Relaxed structures: Re3Cr on amorphous Al2O3

The learned potential PET-MAD made the oxide and the electrode by melting and quenching. DFT then relaxed the atoms toward forces of 0.1 eV/Å.

A periodic stack of oxide and electrode (Al58Cr22O87Re65), relaxed in r2SCAN:
232
Lattice="10.5 0 0 0 10.5 0 0 0 28.6733" pbc="T T T"
O 4.392 10.126 0.081
Al 1.586 2.906 0.196
O 8.757 2.422 0.254
O 6.472 6.62 0.287
Al 8.296 10.011 0.434
O 3.281 2.386 0.535
O 8.903 8.282 0.464
O 9.145 5.79 0.551
Al 4.621 1.205 0.696
O 0.338 3.948 0.923
O 1.786 9.314 0.938
Al 5.097 5.74 1.003
O 0.944 1.383 1.199
Al 0.255 5.607 1.288
O 3.409 6.286 1.281
Al 7.528 7.561 1.328
O 6.851 9.137 1.516
O 8.307 0.49 1.956
Al 8.739 2.179 1.98
O 5.506 1.133 2.225
O 5.683 5.072 2.482
O 7.466 3.292 2.577
Al 1.865 9.484 2.654
O 0.912 6.185 2.789
Al 6.745 10.382 2.774
Al 2.672 6.467 2.888
Al 0.863 1.315 2.986
O 7.574 6.846 2.974
O 9.988 2.429 3.145
Al 7.604 4.983 3.236
O 2.553 0.494 3.271
Al 6.087 2.396 3.311
O 0.248 10.042 3.287
O 2.576 8.114 3.552
O 9.284 4.955 3.858
O 3.218 5.195 3.986
Al 5.044 4.957 4.135
O 6.087 9.268 4.085
O 7.001 1.175 4.196
Al 6.683 7.599 4.347
O 4.935 3.174 4.379
Al 10.496 6.113 4.369
O 5.174 6.705 4.637
O 1.228 2.085 4.744
Al 10.271 3.286 4.694
O 6.817 4.802 4.829
Al 2.443 0.84 5.036
O 0.292 7.747 5.039
Al 10.424 9.535 4.951
O 0.761 4.76 5.296
Al 2.244 8.273 5.386
Al 5.215 10.068 5.504
O 4.123 0.999 5.593
Al 2.464 4.975 5.626
O 1.55 9.896 5.639
O 8.854 2.777 5.71
O 9.036 10.27 5.744
Al 7.74 1.265 5.801
O 7.601 7.669 5.848
O 3.994 8.836 5.852
O 2.718 6.684 6.121
Al 4.718 2.621 6.154
Al 7.588 3.972 6.188
Al 4.437 7.176 6.167
O 3.538 3.946 6.53
O 6.638 10.411 6.503
O 6.489 2.61 6.62
Al 7.933 9.219 6.689
O 8.009 5.131 7.405
O 5.56 6.774 7.363
Al 7.362 6.798 7.672
O 8.106 8.392 8.185
Cr 3.693 3.528 8.528
Cr 5.524 2.81 8.888
Cr 5.189 7.43 9.129
Re 3.087 1.166 9.284
Re 8.397 4.633 9.459
Re 1.452 9.72 9.524
Re 4.918 9.787 9.621
Re 9.534 0.271 9.728
Re 0.389 3.793 9.689
Cr 7.401 9.193 9.912
Cr 2.046 5.66 10.218
Cr 7.009 1.002 10.329
Re 4.635 4.853 10.375
Re 6.852 6.436 10.429
Re 9.984 6.236 10.687
Re 0.997 1.424 10.834
Cr 2.575 3.472 10.833
Re 4.772 1.911 11
Re 8.999 2.622 10.998
Cr 4.277 7.612 11.128
Re 1.817 7.952 11.385
Cr 6.713 3.718 11.452
Re 10.186 9.28 11.592
Re 3.097 10.206 11.631
Re 7.973 8.007 12.012
Re 5.584 9.827 12.02
Re 8.1 0.225 12.214
Re 0.303 4.212 12.228
Cr 8.381 5.208 12.332
Re 2.706 5.695 12.445
Re 5.608 6.192 12.674
Re 4.423 3.749 12.879
Re 2.564 1.821 13.022
Re 10.479 6.888 13.136
Re 10.478 1.171 13.287
Re 6.174 1.701 13.372
Cr 8.512 2.868 13.475
Re 1.53 9.529 13.642
Re 3.915 8.099 13.686
Re 6.717 4.419 14.236
Cr 8.02 6.863 14.24
Re 9.366 9.107 14.159
Re 6.643 9.177 14.189
Re 4.153 0.141 14.308
Re 1.79 3.872 14.421
Cr 9.723 4.938 14.531
Re 3.913 5.428 14.81
Re 8.28 0.767 14.891
Re 1.701 6.753 15.024
Cr 4.51 2.682 15.203
Cr 2.043 1.421 15.398
Re 5.881 6.97 15.382
Re 10.086 2.634 15.607
Cr 7.375 2.928 15.912
Cr 9.951 7.433 15.939
Re 2.429 9.117 15.988
Re 6.035 0.669 16.086
Re 0.15 10.477 16.059
Cr 4.844 9.023 16.269
Re 8.135 5.606 16.457
Re 7.697 8.646 16.605
Re 5.574 4.67 16.724
Re 0.681 4.853 16.758
Re 3.003 3.667 16.909
Re 3.464 6.431 17.198
Re 3.624 0.768 17.406
Re 8.389 0.922 17.525
Cr 1.01 2.15 17.567
Re 1.151 7.63 17.741
Re 8.99 3.435 17.869
Re 5.709 2.405 18.001
Re 5.922 7.218 17.986
Re 9.559 9.22 18.306
Re 3.834 8.794 18.357
Re 1.443 10.246 18.378
Re 9.518 6.284 18.493
Cr 6.458 9.949 18.477
Re 7.038 4.891 18.879
Re 2.847 2.558 19.101
Re 4.338 4.716 19.161
Re 1.944 5.606 19.192
Cr 0.281 3.896 19.294
Re 10.16 1.377 19.451
Re 7.755 7.734 19.501
Re 7.418 2.174 19.826
Re 8.186 10.294 20.239
Cr 8.663 4.261 20.433
O 1.86 6.495 20.959
Al 6.433 5.644 21.158
O 6.695 7.47 21.443
O 6.081 2.265 21.541
O 9.471 7.54 21.521
Al 3.501 5.824 21.59
Al 0.516 6.925 21.987
O 7.939 5.027 22.096
O 7.84 9.738 22.243
Al 6.696 0.698 22.304
O 5.34 5.155 22.538
O 3.944 7.459 22.47
Al 8.148 7.974 22.547
Al 5.468 8.285 22.534
Al 5.549 3.314 22.845
O 5.233 10.048 22.807
O 0.148 5.374 22.932
O 2.768 5.343 23.217
O 1.214 7.798 23.38
Al 9.004 5.186 23.453
O 4.364 2.141 23.731
O 7.058 1.629 23.781
Al 2.853 7.091 23.929
O 6.504 7.586 23.873
O 8.908 7.07 24.07
Al 4.248 0.137 24.158
Al 1.357 4.942 24.154
O 9.068 3.802 24.436
Al 5.735 5.719 24.392
O 5.965 3.933 24.501
O 2.584 0.711 24.652
Al 8.295 2.328 24.807
Al 2.981 2.425 24.889
O 1.485 3.328 24.885
Al 0.067 7.51 24.93
O 3.393 8.847 24.962
O 4.252 6.454 25.059
Al 5.651 2.294 25.275
O 1.383 6.32 25.309
O 0.307 9.286 25.344
O 5.298 0.47 25.544
O 9.697 1.431 25.515
Al 7.612 7.69 25.488
Al 1.964 9.826 25.513
O 8.002 9.539 25.623
O 6.825 6.078 25.886
Al 0.245 2.801 26.136
Al 4.399 7.821 26.121
Al 9.527 10.259 26.147
O 7.182 2.235 26.185
O 4.097 2.84 26.182
O 9.339 7.366 26.456
O 5.973 8.434 26.499
Al 6.511 10.116 26.506
O 10.111 4.152 26.939
O 2.047 9.989 27.235
O 1.132 1.927 27.417
Al 6.554 5.496 27.51
O 3.392 7.574 27.58
Al 7.23 2.304 27.941
Al 4.076 3.398 27.88
O 7.506 4.165 27.928
O 9.807 10.3 27.919
O 7.212 0.345 27.952
O 2.482 4.364 27.997
O 4.905 5.004 28.057
Al 9.779 7.147 28.11
Al 2.576 6.093 28.23
Al 0.924 0.346 28.416
O 5.544 2.38 28.407
Al 9.236 4.091 28.396
Al 3.059 9.154 28.412
O 0.936 6.659 28.648

A periodic stack of oxide and electrode (Al58Cr22O87Re65), relaxed in r2SCAN:
232
Lattice="10.5 0 0 0 10.5 0 0 0 27.4409" pbc="T T T"
O 9.691 1.018 0.028
O 6.811 2.522 0.277
O 2.147 1.741 0.531
O 6.538 7.597 0.468
O 1.905 9.855 0.553
Al 1.853 8.01 0.683
Al 7.988 1.266 0.782
O 3.763 8.028 0.933
Al 0.081 10.052 0.946
O 4.769 3.692 1.104
Al 6.585 4.224 1.121
O 10.45 3.256 1.242
Al 1.065 4.73 1.32
O 1.887 6.426 1.509
O 0.243 8.367 1.688
Al 2.322 0.682 1.998
O 10.022 5.49 2.005
O 6.208 5.661 2.248
Al 6.786 7.306 2.229
O 8.362 0.779 2.368
Al 9.33 3.909 2.424
O 0.576 0.496 2.497
O 7.598 3.736 2.465
Al 3.752 3.502 2.558
Al 4.054 8.436 2.631
O 2.22 4.368 2.742
Al 10.093 7.096 2.709
O 8.357 7.444 3.038
O 5.768 8.526 3.029
O 3.386 9.989 3.014
O 3.325 1.88 3.057
Al 2.27 6.078 3.167
Al 9.682 1.127 3.421
O 3.654 6.98 3.677
O 9.706 2.885 3.824
Al 6.504 4.665 3.853
O 4.646 4.149 3.958
O 0.857 6.683 4.011
Al 3.929 0.819 4.363
O 8.48 5.255 4.511
O 5.711 0.429 4.678
Al 5.927 9.22 4.689
O 6.273 6.288 4.799
Al 7.995 6.943 4.84
O 9.318 0.438 5.025
O 6.963 3.208 5.004
Al 8.671 3.641 5.069
Al 4.626 6.724 5.212
O 7.415 8.668 5.288
O 9.553 7.662 5.53
O 2.818 0.222 5.597
Al 3.8 3.744 5.582
O 4.552 8.48 5.587
Al 8.979 9.328 5.702
Al 6.25 1.8 5.817
O 4.54 2.187 5.804
Al 0.614 6.892 5.774
O 2.224 3.142 6.124
O 3.989 5.403 6.198
O 1.673 8.161 6.403
O 9.386 3.129 6.513
Al 3.169 9.242 6.592
O 0.658 5.404 6.692
Al 9.35 1.282 6.773
Al 2.338 1.402 6.918
O 0.587 1.548 7.033
Al 0.631 3.534 6.963
O 7.412 1.467 7.18
O 9.212 9.962 7.277
Re 4.286 5.265 8.248
Re 1.314 8.363 8.453
Cr 0.636 5.631 8.661
Cr 7.941 8.458 8.79
Cr 5.159 9.187 8.799
Cr 7.687 2.886 8.922
Re 6.177 6.8 9.047
Re 2.933 10.304 9.04
Re 8.603 5.548 9.104
Re 3.472 7.427 9.109
Cr 9.755 10.094 9.083
Re 6.941 0.348 9.157
Re 4.452 2.803 9.176
Re 0.051 3.495 9.586
Cr 9.998 7.556 9.755
Cr 6.154 4.535 9.945
Re 2.537 4.649 9.972
Re 2.154 1.952 10.158
Re 9.142 1.482 10.47
Re 4.818 0.712 10.716
Cr 6.625 2.438 10.827
Cr 8.586 9.433 10.767
Re 0.91 9.985 10.885
Re 6.109 8.678 10.988
Re 1.72 7.248 11.113
Re 7.762 6.642 11.204
Re 8.556 3.989 11.308
Re 4.361 6.239 11.265
Re 3.512 8.948 11.379
Re 0.077 5.369 11.451
Re 4.107 3.338 11.676
Re 7.103 0.438 12.154
Re 0.523 2.265 12.161
Re 9.821 7.944 12.258
Re 2.917 0.914 12.509
Re 6.317 4.477 12.521
Re 2.333 4.988 12.681
Re 9.642 0.228 12.891
Re 5.907 6.925 13.245
Re 1.456 9.127 13.251
Re 4.981 9.785 13.311
Re 7.689 8.65 13.382
Re 8.007 2.625 13.482
Re 5.382 2.006 13.633
Re 8.493 5.778 13.609
Re 3.341 7.289 13.76
Re 0.646 6.671 13.948
Re 0.037 3.96 13.951
Re 2.851 2.878 14.222
Re 4.54 4.871 14.268
Re 1.214 0.956 14.555
Re 7.306 0.073 14.947
Re 9.946 9.102 15.046
Re 2.98 9.743 15.144
Re 9.403 1.518 15.33
Re 5.405 8.332 15.446
Re 1.976 5.19 15.519
Re 6.67 5.617 15.699
Cr 9.75 6.368 15.829
Re 4.922 0.754 15.922
Re 8.83 4.152 15.893
Re 6.866 2.53 15.994
Cr 1.704 7.823 16.046
Re 7.848 7.998 16.049
Re 0.904 2.985 16.308
Cr 4.567 3.53 16.265
Re 4.038 6.387 16.432
Re 0.542 0.126 17.047
Re 2.81 1.408 17.227
Cr 8.658 10.422 17.216
Re 3.762 9.045 17.493
Re 10.211 8.089 17.644
Re 6.289 9.901 17.559
Re 0.248 5.207 17.748
Re 2.782 4.135 17.802
Re 9.298 2.445 17.912
Re 5.906 7.044 17.921
Re 6.783 4.093 17.993
Cr 8.323 6.143 18.033
Cr 2.17 6.895 17.997
Cr 5.158 2.198 18.238
Cr 7.211 1.349 18.684
Cr 7.95 8.201 18.696
Cr 1.647 9.193 18.668
Cr 1.314 2.365 18.806
Cr 4.754 4.921 18.851
Cr 9.164 4.392 19.275
Al 3.588 0.149 19.657
O 4.372 1.793 20.313
O 1.984 10.007 20.385
O 7.711 8.629 20.487
O 7.346 0.945 20.566
O 1.756 2.439 20.71
O 4.544 4.506 20.733
Al 8.736 2.314 20.85
O 9.837 0.929 21.046
O 4.699 9.949 21.017
Al 3.405 3.148 21.112
O 9.667 3.958 21.116
Al 8.561 10.072 21.096
Al 5.665 0.929 21.195
Al 7.307 7.093 21.285
O 5.454 7.179 21.524
Al 0.669 10.368 21.462
Al 0.793 3.575 21.674
O 7.144 5.297 21.836
O 10.015 9.044 21.75
O 2.151 4.642 21.934
Al 5.377 5.457 21.905
Al 4.559 8.592 22.088
O 8.206 2.605 22.621
O 5.909 1.524 22.775
O 8.011 10.184 22.783
O 7.897 7.523 22.937
O 3.735 2.923 22.969
Al 8.139 4.349 22.982
O 3.088 8.621 23.128
O 1.095 0.127 23.188
Al 9.128 8.79 23.316
O 0.59 2.882 23.351
Al 3.078 4.503 23.398
O 4.644 5.369 23.538
Al 7.575 1.195 23.631
O 5.467 8.979 23.567
O 9.493 5.004 23.945
Al 1.608 9.106 23.955
Al 4.875 2.024 24.142
Al 0.359 1.357 24.232
Al 6.822 8.117 24.23
O 0.114 8.221 24.25
O 7.167 4.411 24.548
Al 0.387 4.16 24.551
Al 4.037 9.48 24.59
O 9.205 0.908 24.702
O 1.976 4.971 24.699
O 3.872 0.731 24.76
O 8.158 8.932 25.043
O 6.45 1.193 25.07
Al 5.535 5.103 25.126
O 6.379 6.806 25.358
O 4.854 3.405 25.546
O 2.429 9.449 25.47
O 1.273 1.547 25.711
Al 8.595 4.687 25.664
Al 10.37 7.698 25.935
O 9.994 3.59 25.985
O 5.072 9.056 26.055
Al 8.846 10.303 26.097
O 9.136 6.454 26.194
Al 2.443 5.626 26.32
O 4.186 6.079 26.314
Al 5.863 0.133 26.357
Al 2.646 0.578 26.501
O 1.446 7.125 26.553
Al 7.505 6.749 26.736
O 10.015 9.165 26.827
O 7.322 5.013 27.099
Al 4.885 7.601 27.053
O 4.509 0.951 27.195
Al 0.593 2.478 27.195
Al 5.075 2.612 27.159
O 1.765 4.317 27.222
O 7.397 10.428 27.193

A periodic stack of oxide and electrode (Al58Cr22O87Re65), relaxed in r2SCAN:
232
Lattice="10.5 0 0 0 10.5 0 0 0 27.8976" pbc="T T T"
O 8.765 8.498 0.171
O 6.403 0.252 0.316
O 0.934 0.753 0.356
O 6.092 7.53 0.428
O 8.593 1.957 0.484
Al 6.992 9.024 0.494
Al 6.79 5.988 0.741
Al 9.768 7.236 0.876
Al 10.11 1.475 1.22
Al 3.675 6.13 1.256
Al 2.4 1.484 1.425
O 5.241 5.126 1.355
Al 2.235 8.785 1.537
O 8.368 6.393 1.658
Al 7.403 0.966 1.762
O 0.755 7.703 1.831
O 6.312 2.33 2.036
O 3.437 2.831 2.098
O 3.54 7.732 2.244
O 7.21 9.63 2.215
O 2.428 5.317 2.325
O 0.885 2.124 2.415
Al 5.14 3.538 2.362
O 2.529 10.384 2.36
O 9.156 0.827 2.555
Al 1.27 6.433 3.092
Al 8.508 6.026 3.348
Al 2.715 3.75 3.441
O 10.253 5.64 3.529
Al 10.244 1.49 3.766
O 7.452 4.756 3.843
O 4.431 4.271 3.862
Al 7.224 9.109 3.876
Al 2.476 0.329 4.095
O 8.337 7.647 4.135
Al 3.877 7.965 4.08
O 5.72 8.214 4.337
O 1.954 7.495 4.352
O 2.943 1.973 4.51
O 9.637 2.888 4.498
O 0.759 0.253 4.671
O 1.682 4.48 4.731
O 7.588 0.063 4.785
Al 10.365 4.39 4.932
O 3.559 9.641 4.852
O 5.761 2.387 5.404
Al 4.645 4.995 5.431
O 4.128 6.695 5.394
Al 7.577 4.445 5.562
Al 7.087 1.359 5.82
Al 4.106 2.235 5.824
O 9.069 5.519 5.806
Al 8.824 7.31 5.811
Al 5.769 7.338 5.945
O 6.208 5.497 6.103
Al 1.481 7.575 6.055
O 10.292 8.236 6.069
Al 0.348 9.955 6.252
O 3.653 3.877 6.426
O 8.042 2.921 6.584
O 0.394 3.605 6.647
Al 1.961 4.372 6.565
O 7.379 7.952 6.592
Al 3.639 9.731 6.684
O 1.943 9.164 6.79
O 9.825 0.684 6.953
O 3.665 0.974 7.035
O 1.707 6.103 6.967
O 6.635 0.417 7.248
O 4.999 8.623 7.163
Al 9.75 2.478 7.333
Al 6.74 9.224 7.729
Cr 7.617 3.37 8.618
Cr 9.035 0.302 8.742
Re 3.604 1.626 9.048
Re 1.791 5.931 9.017
Re 6.447 1.393 9.108
Cr 4.853 8.088 9.267
Re 6.911 5.556 9.414
Re 9.935 4.633 9.515
Cr 8.334 7.851 9.492
Re 5.118 3.5 9.889
Re 2.167 8.409 10.001
Re 10.08 1.958 10.105
Re 2.089 3.7 10.145
Re 4.091 5.98 10.141
Cr 10.206 9.629 10.111
Cr 7.202 9.573 10.191
Cr 10.48 6.953 10.409
Re 1.839 0.56 10.557
Re 4.43 10.04 10.56
Re 7.819 3.279 10.959
Re 6.251 7.54 11.168
Cr 8.476 0.58 11.255
Cr 8.457 5.997 11.264
Re 6.216 1.3 11.572
Re 3.846 2.049 11.72
Re 1.876 6.064 11.744
Re 6.132 5.075 11.82
Re 10.297 4.382 11.916
Re 8.876 8.538 11.944
Re 3.761 8.103 12.078
Cr 1.161 8.638 12.144
Re 3.71 4.527 12.43
Re 1.376 2.476 12.489
Re 10.334 0.285 12.766
Re 6.4 9.342 12.949
Re 2.665 10.467 12.956
Re 10.282 6.732 13.257
Cr 8.125 4.219 13.355
Re 7.802 1.218 13.673
Re 5.914 3.274 13.705
Re 7.698 6.689 13.72
Re 5.195 6.641 13.77
Re 5.026 0.881 13.919
Re 9.914 2.62 14.039
Re 2.425 7.041 14.213
Re 3.196 2.51 14.282
Re 1.355 4.688 14.434
Re 8.674 9.037 14.533
Re 0.801 9.137 14.612
Re 4.33 9.014 14.705
Re 1.296 1.077 15.051
Re 4.031 4.803 15.076
Re 9.345 5.017 15.275
Cr 6.508 8.099 15.551
Re 6.611 0.198 15.759
Re 7.749 2.82 15.824
Re 6.554 5.136 15.85
Re 9.36 0.579 15.913
Re 0.336 6.984 15.977
Cr 5.168 2.635 16.206
Cr 4.492 6.996 16.209
Re 3.738 0.665 16.362
Cr 8.385 7.053 16.405
Re 10.311 2.896 16.649
Re 2.406 3.308 16.651
Re 2.514 8.719 16.68
Re 2.469 5.955 16.927
Re 10.259 9.089 17.294
Re 5.125 8.98 17.51
Re 1.326 0.633 17.62
Cr 4.621 4.77 17.689
Re 8.548 4.692 17.793
Re 7.736 9.319 17.761
Cr 0.412 5.055 17.853
Cr 6.468 6.758 17.91
Re 8.401 1.304 18.134
Re 5.833 0.854 18.163
Re 6.474 3.311 18.162
Cr 9.066 7.063 18.448
Re 3.75 2.335 18.456
Re 1.211 7.494 18.736
Cr 3.237 10.119 18.761
Re 3.832 7.257 18.869
Re 1.07 2.836 18.97
Cr 2.578 4.58 19.198
Re 5.607 5.671 19.623
O 9.298 1.274 19.894
Cr 0.531 5.639 19.96
Al 8.638 9.895 20.317
O 2.262 5.446 20.803
O 10.325 9.464 20.848
O 2.879 10.224 20.943
Al 8.15 2.106 20.969
Al 3.725 8.549 21.16
O 6.835 5.903 21.253
O 1.351 1.742 21.398
O 6.956 3.383 21.411
O 9.715 5.83 21.425
Al 10.016 7.711 21.361
O 8.284 8.293 21.361
Al 1.131 10.424 21.395
O 7.664 0.458 21.546
O 5.056 1.282 21.545
O 5.525 8.889 21.45
Al 3.256 1.508 21.611
Al 8.197 4.775 21.746
Al 6.726 7.594 21.742
O 9.311 3.214 21.788
O 3.71 3.311 21.872
Al 5.436 2.93 22.123
Al 6.062 10.453 22.067
Al 2.831 4.797 22.338
Al 0.409 2.895 22.401
O 1.124 4.457 22.859
O 3.226 8.122 22.876
O 0.32 7.42 23.024
O 1.057 9.998 23.095
Al 10.324 5.716 23.333
O 3.162 1.161 23.44
O 8.471 5.37 23.444
O 3.917 5.547 23.423
O 6.261 7.333 23.491
O 5.8 2.592 23.817
Al 4.428 7.127 23.843
O 5.705 10.334 23.766
Al 1.632 8.383 23.879
O 0.44 2.204 24.016
Al 1.66 0.674 24.271
Al 4.657 1.268 24.404
Al 7.29 6.227 24.469
O 0.07 5.195 25.09
O 6.208 5.156 25.229
O 2.209 9.529 25.23
Al 5.605 3.588 25.298
O 1.932 7.067 25.279
Al 5.7 9.428 25.302
Al 0.297 3.364 25.383
O 4.532 8.05 25.407
O 4.026 2.824 25.455
O 8.484 6.886 25.644
O 1.609 1.327 25.935
O 4.839 0.351 25.952
O 10.228 9.516 26.068
O 9.248 3.5 26.222
O 7.165 9.194 26.154
Al 2.974 8.08 26.332
Al 8.79 8.603 26.279
Al 9.184 5.389 26.426
Al 2.745 2.514 26.549
O 1.658 3.918 26.511
Al 1.489 5.788 26.486
O 6.303 2.665 26.727
Al 1.188 10.211 26.744
Al 7.901 3.148 27.323
Al 5.286 1.281 27.379
O 10.445 6.148 27.494
O 2.92 6.443 27.538
O 7.763 4.912 27.581
O 2.325 9.074 27.701
O 3.552 1.648 27.871

A periodic stack of oxide and electrode (Al58Cr22O87Re65), relaxed in r2SCAN:
232
Lattice="10.5 0 0 0 10.5 0 0 0 27.7162" pbc="T T T"
O 9.047 5.921 0.007
O 8.401 0.567 0.132
Al 5.056 5.272 0.253
O 5.45 3.464 0.495
Al 7.793 7.151 0.541
O 6.021 6.692 0.578
O 3.406 5.436 0.848
O 4.736 0.834 0.956
O 3.907 8.661 0.996
O 0.749 6.633 1.094
Al 2.231 7.767 1.076
Al 3.071 10.319 1.117
Al 0.934 2.291 1.21
O 1.588 3.878 1.198
Al 7.025 3.334 1.398
O 7.183 8.689 1.474
Al 8.729 0.831 1.835
O 2.385 1.393 1.84
Al 5.476 8.164 1.787
O 1.589 9.351 1.758
O 7.159 1.682 2.188
O 10.128 1.87 2.302
Al 2.264 5.175 2.264
O 8.498 6.813 2.252
Al 5.61 0.865 2.522
O 6.831 4.621 2.485
Al 10.207 6.41 2.52
O 9.356 9.904 2.554
O 2.66 6.912 2.654
Al 8.365 8.525 2.858
O 5.501 9.699 3.044
Al 3.012 2.347 3.215
O 0.689 5.189 3.341
O 5.321 7.086 3.274
O 3.258 4.103 3.392
Al 0.783 9.238 3.42
O 4.641 1.81 3.684
Al 6.583 5.797 3.719
O 10.143 7.81 3.709
Al 10.453 1.582 4.078
Al 3.565 7.466 4.097
O 1.658 2.104 4.317
O 2.366 8.871 4.283
O 7.651 8.457 4.511
O 8.976 2.114 4.706
Al 6.034 9.261 4.715
O 0.241 10.408 4.683
Al 3.941 4.614 4.989
O 5.593 5.061 5.041
Al 1.207 5.286 5.016
O 7.911 5.862 5.038
O 2.884 6.033 5.125
O 6.343 0.427 5.327
Al 9.031 7.313 5.281
O 4.54 8.537 5.405
Al 5.042 1.739 5.54
Al 7.79 1.488 5.758
O 0.075 6.342 5.78
Al 3.068 9.527 5.793
O 3.5 0.73 5.91
O 6.598 2.803 6.036
O 3.815 3.152 6.005
Al 2.204 2.171 6.064
O 1.28 3.896 6.11
Al 6.924 4.64 6.209
Al 10.487 10.189 6.473
O 9.684 8.45 6.613
O 8.797 0.44 6.804
O 1.627 9.031 6.809
O 0.939 1.219 6.909
Al 0.712 7.427 7.032
O 9.285 3.913 7.739
Al 0.546 4.276 7.69
Re 3.546 3.349 8.396
Cr 8.38 10.382 8.486
Cr 5.761 5.412 8.659
Re 8.273 5.457 8.699
Re 1.367 1.469 8.875
Re 4.7 8.099 8.9
Re 9.476 8.153 8.953
Cr 7.159 7.702 9.149
Re 1.694 8.944 9.127
Re 3.572 0.195 9.16
Re 6.177 10.127 9.232
Cr 3.232 6.22 9.265
Re 0.869 6.265 9.308
Re 5.404 2.226 9.526
Cr 9.352 3.123 9.527
Cr 10.283 0.094 9.891
Cr 1.828 3.895 9.887
Re 7.798 1.44 10.337
Re 7.081 4.174 10.431
Re 4.193 4.391 10.747
Cr 3.086 2.083 10.874
Re 5.505 6.503 10.911
Re 3.339 8.278 11.014
Re 8.341 9.368 10.95
Re 9.879 4.985 11.078
Cr 4.561 0.087 11.267
Re 0.421 2.366 11.31
Re 0.329 8.197 11.271
Re 8.037 6.656 11.38
Cr 6.035 8.771 11.431
Re 1.757 10.428 11.46
Re 1.93 5.857 11.759
Re 5.573 2.461 12.068
Re 8.424 2.958 12.41
Re 9.588 0.512 12.509
Cr 2.742 3.526 12.642
Re 6.864 0.356 12.738
Cr 6.209 4.705 12.765
Cr 4.254 6.039 13.038
Re 0.395 4.11 13.315
Re 8.432 8.347 13.349
Re 3.817 1.052 13.377
Re 2.413 7.833 13.37
Re 10.449 6.734 13.489
Re 4.758 8.98 13.465
Re 1.395 1.478 13.735
Cr 6.47 7.044 13.709
Re 8.319 5.208 13.902
Re 0.489 9.473 13.984
Cr 6.981 2.631 14.434
Re 4.428 3.34 14.477
Re 2.382 5.445 14.625
Re 8.406 0.109 14.884
Re 9.467 2.686 14.966
Re 2.778 9.826 15.098
Re 5.667 0.579 15.257
Cr 5.96 5.134 15.298
Re 6.624 8.693 15.534
Re 4.416 7.09 15.611
Re 1.516 3.248 15.67
Re 10.186 5.472 15.812
Re 9.636 8.28 15.782
Re 0.28 0.688 16.034
Re 1.637 7.473 15.983
Re 3.328 1.511 16.303
Cr 7.954 4.106 16.32
Cr 7.911 6.668 16.574
Re 5.697 2.805 16.811
Re 3.749 4.488 16.852
Re 8.004 1.558 17.005
Re 3.785 9.236 17.288
Re 10.137 3.102 17.603
Re 1.418 5.327 17.655
Re 1.197 9.507 17.747
Re 8.561 9.54 17.676
Re 5.856 0.219 17.792
Re 6.055 5.41 17.759
Re 3.527 6.867 17.953
Cr 10.38 7.352 18.049
Re 6.174 8.047 17.978
Cr 8.97 5.41 18.063
Re 2.084 2.86 18.157
Re 10.208 0.721 18.668
Re 7.362 3.29 18.756
Re 3.762 1.036 18.946
Cr 4.703 3.129 19.092
Cr 8.183 7.771 19.212
O 9.572 6.343 19.777
Al 9.032 4.574 20.363
O 10.349 0.805 20.669
O 2.964 0.482 20.797
Al 1.289 10.24 20.887
O 7.858 2.619 20.986
O 8.647 8.389 21.047
Al 10.166 7.332 21.208
Al 3.707 2.114 21.348
O 10.274 3.65 21.3
O 1.026 8.53 21.297
O 5.107 3.468 21.414
Al 9.459 2.068 21.469
O 7.77 5.042 21.483
O 1.177 6.138 21.525
O 2.651 3.507 21.942
O 6.282 7.548 21.944
Al 1.169 4.45 22
Al 6.786 3.661 22.111
Al 2.21 7.432 22.235
O 3.613 8.617 22.366
Al 7.503 8.805 22.359
Al 4.082 4.481 22.516
O 3.633 6.161 22.489
O 1.537 0.167 22.736
Al 7.537 6.321 22.713
O 9.421 6.541 22.66
Al 4.833 7.408 22.912
O 7.219 10.384 22.859
O 4.179 1.266 22.959
Al 3.256 10.235 22.98
O 9.537 1.494 23.175
O 6.248 5.136 23.288
O 6.739 2.484 23.587
O 0.787 4.728 23.705
Al 7.877 1.126 23.806
Al 0.079 6.371 23.95
O 1.387 7.621 23.944
O 7.684 7.803 23.908
Al 0.532 0.877 23.958
O 4.38 3.833 24.143
Al 5.061 2.221 24.181
O 5.182 7.099 24.648
O 3.331 9.619 24.712
O 1.264 2.23 24.866
Al 5.373 5.268 24.955
Al 0.542 3.84 25.188
Al 1.766 8.765 25.332
Al 6.795 7.616 25.435
O 0.815 10.308 25.358
O 8.214 0.8 25.506
O 9.835 6.135 25.48
O 9.368 3.448 25.623
O 4.978 1.424 25.794
O 6.972 5.643 25.833
Al 4.412 10.183 25.99
O 5.991 9.417 26.073
Al 1.687 1.244 26.352
Al 8.503 4.869 26.405
O 4.33 4.972 26.385
O 1.253 4.867 26.463
O 8 8.2 26.719
Al 7.642 9.96 26.672
Al 8.974 2.003 26.777
O 1.578 7.776 26.814
O 2.911 0.035 27.028
O 2.906 2.603 27.008
Al 0.278 6.375 27.039
Al 2.676 4.354 27.326
O 0.285 1.768 27.358
Al 4.554 2.133 27.438
O 8.095 3.326 27.685
